Relaxed structures from a DFT study of Fe in place of Ti paired with a vacancy of O at the head-to-tail 90° domain wall on (101) in tetragonal PbTiO3

They can include metastable forms and reference structures, such as a clean host or a free molecule. Learned potentials proposed many of the starting structures, and made any amorphous part.

The defect with the wall at one place (FeO155Pb52Ti51, charge +1, net moment 5 μB), relaxed in r2SCAN+rVV10:
259
Lattice="5.7218 7.7498 0 -5.7218 7.7498 0 2.1353 -0.0001 37.0891" pbc="T T T"
O 1.099 1.938 0.404
O 1.099 5.813 0.403
O 1.099 9.688 0.404
O 1.099 13.563 0.404
O -1.751 5.813 0.461
O 3.971 5.813 0.461
O -1.751 9.688 0.461
O 3.971 9.688 0.461
O -0.299 3.876 1.828
O -0.299 7.75 1.828
O 5.423 7.751 1.829
O -0.299 11.626 1.829
Ti -0.488 1.938 2.086
Ti -0.488 5.813 2.087
Ti -0.488 9.688 2.086
Ti -0.488 13.563 2.087
Pb 2.274 3.876 2.214
Pb -3.448 7.75 2.214
Pb 2.274 7.751 2.214
Pb 2.274 11.626 2.214
O 1.052 1.938 3.265
O -1.809 5.813 3.28
O 1.052 5.813 3.264
O 3.913 5.813 3.279
O -1.809 9.688 3.279
O 1.052 9.688 3.265
O 3.913 9.688 3.279
O 1.052 13.563 3.265
O 2.374 3.876 4.681
O -3.348 7.75 4.682
O 2.374 7.751 4.681
O 2.374 11.626 4.682
Ti -3.598 5.813 4.945
Ti 2.124 5.813 4.945
Ti -3.598 9.688 4.945
Ti 2.124 9.688 4.945
Pb -0.854 3.876 5.052
Pb -0.854 7.75 5.052
Pb 4.868 7.751 5.052
Pb -0.854 11.625 5.052
O 0.818 1.938 6.129
O -2.036 5.813 6.123
O 0.818 5.813 6.128
O 3.686 5.813 6.122
O -2.036 9.688 6.122
O 0.818 9.688 6.129
O 3.686 9.688 6.122
O 0.818 13.563 6.129
O -0.721 3.876 7.545
O -0.721 7.75 7.545
O 5.001 7.751 7.545
O -0.721 11.625 7.545
Ti -0.982 1.938 7.797
Ti -0.981 5.813 7.797
Ti 4.741 5.813 7.797
Ti -0.982 9.688 7.797
Pb 1.761 3.876 7.909
Pb -3.961 7.751 7.911
Pb 1.761 7.75 7.909
Pb 1.761 11.625 7.911
O 0.591 1.938 8.976
O -2.28 5.813 8.991
O 0.592 5.813 8.975
O 3.442 5.813 8.988
O -2.282 9.688 8.988
O 0.591 9.688 8.976
O 3.44 9.688 8.988
O 0.592 13.563 8.976
O 1.903 3.876 10.401
O -3.82 7.751 10.403
O 1.903 7.75 10.401
O 1.902 11.625 10.403
Ti 1.639 1.939 10.648
Ti 1.642 5.813 10.648
Ti 1.639 9.687 10.648
Ti 1.642 13.563 10.65
Pb -1.34 3.881 10.76
Pb -1.34 7.746 10.76
Pb 4.382 7.75 10.755
Pb -1.34 11.626 10.755
O 0.339 1.939 11.841
O -2.508 5.813 11.837
O 0.34 5.813 11.838
O 3.215 5.813 11.832
O -2.507 9.689 11.831
O 0.339 9.687 11.841
O 3.214 9.687 11.831
O 0.341 13.563 11.841
O -1.196 3.876 13.259
O 4.534 7.749 13.255
O -1.196 7.75 13.259
O -1.188 11.626 13.255
Ti -1.455 5.813 13.514
Ti 4.275 5.813 13.497
Ti -1.452 9.687 13.492
Ti 4.27 9.689 13.492
Pb 1.281 3.886 13.607
Pb 1.281 7.74 13.607
Pb -4.433 7.755 13.594
Pb 1.289 11.621 13.594
O 0.122 1.93 14.683
O -2.761 5.813 14.709
O 0.125 5.813 14.676
O 2.979 5.813 14.697
O -2.746 9.698 14.696
O 0.122 9.696 14.683
O 2.976 9.678 14.696
O 0.137 13.563 14.678
O 1.442 3.866 16.099
O -4.274 7.741 16.095
O 1.442 7.76 16.099
O 1.448 11.634 16.095
Ti 1.184 1.923 16.341
Ti 1.184 9.703 16.341
Ti 1.225 13.563 16.319
Ti 1.206 5.813 16.37
Pb 3.887 7.797 16.415
Pb -1.835 11.579 16.415
Pb -1.776 3.877 16.465
Pb -1.776 7.749 16.465
O -2.955 5.813 17.529
O -0.119 5.813 17.537
O 2.744 5.813 17.537
O -2.958 9.671 17.524
O 2.764 9.705 17.524
O -0.109 13.563 17.535
O -0.105 1.942 17.55
O -0.105 9.684 17.55
O -1.605 3.88 18.943
Fe 4.194 5.813 18.88
O -1.605 7.746 18.943
O 4.054 7.76 18.98
O -1.668 11.616 18.98
Ti -1.863 5.813 19.193
Ti -1.892 9.725 19.2
Ti 3.83 9.651 19.2
Pb 0.806 3.83 19.283
Pb 0.806 7.796 19.283
Pb 6.62 7.792 19.37
Pb 0.898 11.584 19.37
O 2.515 1.91 20.386
O -0.253 5.813 20.374
O 5.411 5.813 20.401
O -0.306 9.666 20.371
O 2.515 9.716 20.386
O 5.416 9.71 20.371
O 2.555 13.563 20.387
O 1.005 3.909 21.763
O 1.005 7.717 21.763
O 6.7 7.768 21.811
O 0.978 11.607 21.811
Ti 0.778 1.97 22.076
Ti 0.684 5.813 22.129
Ti 0.778 9.657 22.076
Ti 0.753 13.563 22.075
Pb 3.544 3.847 22.195
Pb -2.248 7.752 22.165
Pb 3.544 7.779 22.195
Pb 3.474 11.624 22.165
O 2.322 5.813 23.082
O 2.31 1.963 23.2
O 2.31 9.663 23.2
O 2.289 13.563 23.209
O -0.615 5.813 23.324
O 5.143 5.813 23.279
O -0.575 9.672 23.259
O 5.147 9.704 23.259
O 3.679 3.878 24.604
O 3.679 7.748 24.604
O -2.071 7.755 24.648
O 3.65 11.621 24.648
Ti -1.921 5.813 24.927
Ti 3.833 5.813 24.898
Ti -1.9 9.676 24.906
Ti 3.822 9.699 24.906
Pb 6.761 7.749 25.041
Pb 1.039 11.627 25.041
Pb 1.049 3.861 25.059
Pb 1.049 7.764 25.059
O 2.29 5.813 26.043
O 2.301 1.956 26.071
O -0.582 5.813 26.106
O 5.153 5.813 26.087
O -0.556 9.686 26.079
O 2.301 9.67 26.071
O 5.166 9.69 26.079
O 2.276 13.563 26.077
O 0.977 3.877 27.482
O 0.977 7.749 27.482
O 6.703 7.753 27.487
O 0.981 11.623 27.487
Ti 1.213 1.934 27.776
Ti 1.21 5.813 27.766
Ti 1.213 9.692 27.776
Ti 1.212 13.563 27.78
Pb 4.184 3.874 27.897
Pb -1.534 7.748 27.896
Pb 4.184 7.753 27.897
Pb 4.188 11.628 27.896
O 2.533 1.94 28.941
O -0.329 5.813 28.942
O 2.535 5.813 28.925
O 5.386 5.813 28.938
O -0.333 9.686 28.938
O 2.533 9.686 28.941
O 5.389 9.69 28.938
O 2.534 13.563 28.941
O 4.087 3.876 30.359
O -1.634 7.75 30.364
O 4.087 7.75 30.359
O 4.088 11.626 30.364
Ti -1.383 5.813 30.641
Ti 4.337 5.813 30.64
Ti -1.385 9.687 30.64
Ti 4.337 9.689 30.64
Pb 1.593 3.875 30.762
Pb 1.593 7.751 30.762
Pb 7.316 7.75 30.765
Pb 1.594 11.625 30.765
O 2.776 1.939 31.802
O -0.07 5.813 31.813
O 2.775 5.813 31.799
O 5.651 5.813 31.81
O -0.07 9.689 31.81
O 2.776 9.687 31.802
O 5.652 9.687 31.81
O 2.776 13.563 31.804
O 1.48 3.876 33.228
O 1.48 7.75 33.228
O 7.202 7.751 33.23
O 1.48 11.625 33.23
Ti 1.719 1.938 33.503
Ti 1.718 5.813 33.502
Ti 1.719 9.688 33.503
Ti 1.72 13.563 33.504
Pb 4.703 3.875 33.617
Pb -1.019 7.75 33.616
Pb 4.703 7.75 33.617
Pb 4.703 11.625 33.616
O 3.039 1.939 34.679
O 0.163 5.813 34.665
O 3.039 5.813 34.677
O 5.885 5.813 34.665
O 0.163 9.688 34.664
O 3.039 9.687 34.679
O 5.885 9.688 34.664
O 3.04 13.563 34.68
O 4.567 3.876 36.076
O -1.155 7.751 36.076
O 4.567 7.75 36.076
O 4.567 11.625 36.076
Pb 1.997 3.876 36.444
Ti -0.979 5.813 36.36
Ti 4.744 5.813 36.359
Pb 1.997 7.75 36.444
Pb 7.718 7.751 36.445
Ti -0.979 9.688 36.359
Ti 4.743 9.688 36.359
Pb 1.997 11.625 36.445
